Relaxed surfaces of C2Re6N (P-62m)

Miller indices refer to the conventional cell with roughly a = 4.9 Å, c = 9.8 Å. A slab's termination, or an adsorbate's site, needn't be the most stable one. Unless it was free, the lattice is the bulk crystal's, which may come from another functional.

A (0001) slab with CN3Re6 beyond the crystal's formula (C7N6Re24), relaxed in r2SCAN:
37
Lattice="4.9344 0 0 -2.4672 4.2733 0 0 0 34.1027" pbc="T T F"
N 2.467 1.424 7.541
N 0 2.849 7.541
Re 1.62 0 8.598
Re -0.81 1.403 8.598
Re 1.657 2.871 8.598
Re 0 0 10.769
Re 2.467 1.424 10.763
Re 0 2.849 10.763
C 1.651 0 12.135
C -0.825 1.43 12.135
C 1.642 2.844 12.135
Re 2.467 1.424 13.547
Re 0 2.849 13.547
Re 0 0 13.567
Re 1.638 0 15.649
Re -0.819 1.419 15.649
Re 1.648 2.855 15.649
C 0 0 17.051
N 2.467 1.424 17.051
N 0 2.849 17.051
Re 1.638 0 18.453
Re -0.819 1.419 18.453
Re 1.648 2.855 18.453
Re 0 0 20.536
Re 2.467 1.424 20.555
Re 0 2.849 20.555
C 1.651 0 21.968
C -0.825 1.43 21.968
C 1.642 2.844 21.968
Re 0 0 23.334
Re 2.467 1.424 23.34
Re 0 2.849 23.34
Re 1.62 0 25.505
Re -0.81 1.403 25.505
Re 1.657 2.871 25.505
N 2.467 1.424 26.562
N 0 2.849 26.562

A (0001) slab with N3Re6 beyond the crystal's formula (C14N10Re48), relaxed in r2SCAN:
72
Lattice="4.9344 0 0 0 8.5466 0 0 0 34.1027" pbc="T T F"
N 2.43 1.343 7.582
N 0.021 2.839 7.555
N 0.045 5.751 7.593
Re 4.101 1.399 8.598
Re 1.666 2.877 8.608
Re 4.087 4.284 8.587
Re 1.661 5.718 8.658
Re 4.108 7.118 8.656
Re 1.642 8.515 8.665
Re 4.926 2.848 10.744
Re 0.009 0.002 10.762
Re 2.459 1.43 10.759
Re 2.457 4.276 10.773
Re 0.006 5.694 10.755
Re 2.474 7.126 10.775
C 4.1 1.428 12.133
C 1.633 2.846 12.138
C 4.112 4.277 12.127
C 1.642 5.704 12.148
C 4.121 7.118 12.144
C 1.649 0.004 12.156
Re 2.464 1.428 13.542
Re 4.927 2.851 13.536
Re 4.934 5.697 13.541
Re 4.933 0.003 13.558
Re 2.464 4.272 13.565
Re 2.47 7.122 13.553
Re 1.637 0.002 15.649
Re 4.115 1.422 15.649
Re 1.644 2.854 15.649
Re 4.105 4.273 15.649
Re 1.646 5.691 15.65
Re 4.117 7.129 15.649
C 0.001 0.002 17.051
N 2.467 1.426 17.051
N 4.933 2.849 17.051
C 2.467 4.272 17.051
N 4.934 5.697 17.051
N 2.468 7.124 17.051
Re 1.637 0.002 18.454
Re 4.115 1.422 18.454
Re 1.644 2.854 18.453
Re 4.105 4.273 18.454
Re 1.646 5.691 18.453
Re 4.117 7.129 18.453
Re 4.933 0.003 20.545
Re 2.464 4.272 20.538
Re 2.47 7.122 20.549
Re 2.464 1.428 20.56
Re 4.927 2.851 20.567
Re 4.934 5.697 20.562
C 1.649 0.004 21.947
C 4.1 1.428 21.97
C 1.633 2.846 21.964
C 4.112 4.277 21.976
C 1.642 5.704 21.955
C 4.121 7.118 21.959
Re 0.009 0.002 23.341
Re 2.459 1.43 23.344
Re 2.457 4.276 23.33
Re 0.006 5.694 23.348
Re 2.474 7.126 23.327
Re 4.926 2.848 23.358
Re 1.661 5.718 25.444
Re 4.108 7.118 25.447
Re 1.642 8.515 25.437
Re 4.101 1.399 25.505
Re 1.666 2.877 25.495
Re 4.087 4.284 25.515
N 2.43 1.343 26.52
N 0.021 2.839 26.547
N 0.045 5.751 26.51
